Relaxed structures from a DFT study of ZnEt2 adsorbed on bare β-Mo2N(001)

They can include metastable forms and reference structures, such as a clean host or a free molecule. Learned potentials proposed many of the starting structures, and made any amorphous part.

A slab (C4H10Mo64N32Zn), relaxed in vdW-DF2 with the first 48 atoms held:
111
Lattice="12.3616 0 0 0 12.3616 0 0 0 30.867" pbc="T T F"
Mo 3.091 0 5.144
Mo 9.271 0 5.144
Mo 0 3.091 5.144
Mo 6.181 3.091 5.144
Mo 3.091 6.181 5.144
Mo 9.271 6.181 5.144
Mo 0 9.271 5.144
Mo 6.181 9.271 5.144
N 4.635 1.545 5.259
N 10.817 1.545 5.259
N 1.545 4.635 5.259
N 7.726 4.635 5.259
N 4.635 7.726 5.259
N 10.817 7.726 5.259
N 1.545 10.817 5.259
N 7.726 10.817 5.259
Mo 0 0 5.372
Mo 6.181 0 5.372
Mo 3.091 3.091 5.372
Mo 9.271 3.091 5.372
Mo 0 6.181 5.372
Mo 6.181 6.181 5.372
Mo 3.091 9.271 5.372
Mo 9.271 9.271 5.372
Mo 1.545 1.545 7.177
Mo 7.726 1.545 7.177
Mo 4.635 4.635 7.177
Mo 10.817 4.635 7.177
Mo 1.545 7.726 7.177
Mo 7.726 7.726 7.177
Mo 4.635 10.817 7.177
Mo 10.817 10.817 7.177
N 3.091 0 7.29
N 9.271 0 7.29
N 0 3.091 7.29
N 6.181 3.091 7.29
N 3.091 6.181 7.29
N 9.271 6.181 7.29
N 0 9.271 7.29
N 6.181 9.271 7.29
Mo 4.635 1.545 7.404
Mo 10.817 1.545 7.404
Mo 1.545 4.635 7.404
Mo 7.726 4.635 7.404
Mo 4.635 7.726 7.404
Mo 10.817 7.726 7.404
Mo 1.545 10.817 7.404
Mo 7.726 10.817 7.404
N 1.539 1.552 9.308
N 10.824 4.633 9.337
N 1.545 7.725 9.348
N 10.828 10.834 9.34
Mo 0.021 0.037 9.391
N 7.735 1.544 9.352
N 4.629 4.625 9.363
Mo 12.354 6.186 9.409
N 7.732 7.739 9.367
N 4.633 10.816 9.355
Mo 6.175 0.005 9.463
Mo 3.053 3.055 9.477
Mo 9.286 3.112 9.452
Mo 6.174 6.184 9.454
Mo 3.087 9.26 9.461
Mo 9.291 9.291 9.472
Mo 3.1 0.004 9.627
Mo 9.298 0.026 9.623
Mo 0.048 3.123 9.612
Mo 6.188 3.088 9.609
Mo 3.1 6.184 9.608
Mo 9.262 6.185 9.603
Mo 0.003 9.281 9.612
Mo 6.184 9.274 9.608
Mo 4.661 1.539 11.316
Mo 7.708 4.634 11.317
Mo 4.635 7.721 11.31
Mo 10.814 7.713 11.311
Mo 1.533 10.81 11.294
Mo 7.697 10.801 11.293
Mo 7.707 1.542 11.396
Mo 10.778 1.453 11.435
Mo 1.531 4.645 11.351
Mo 10.792 4.622 11.414
Mo 4.678 4.675 11.404
Mo 7.721 7.7 11.412
Mo 1.585 7.774 11.397
Mo 10.752 10.731 11.409
Mo 4.645 10.801 11.399
Mo 1.635 1.562 11.529
N 0.009 12.305 11.521
N 3.172 3.136 11.648
N 9.206 3.114 11.643
N 12.358 6.238 11.567
N 6.178 6.201 11.718
N 9.221 9.232 11.71
N 3.116 9.28 11.714
N 6.194 12.345 11.706
Zn 0.028 3.243 13.148
H 10.357 11.126 13.632
C 2.079 0.912 13.706
C 10.333 0.983 13.67
H 4.266 1.237 13.736
H 2.144 12.173 13.666
H 9.24 1.071 13.762
H 11.856 11.867 14.244
C 10.772 11.977 14.221
C 3.367 1.46 14.346
H 10.723 1.76 14.342
H 1.239 1.111 14.381
H 3.333 2.546 14.462
H 10.393 11.787 15.233
H 3.574 1.018 15.328
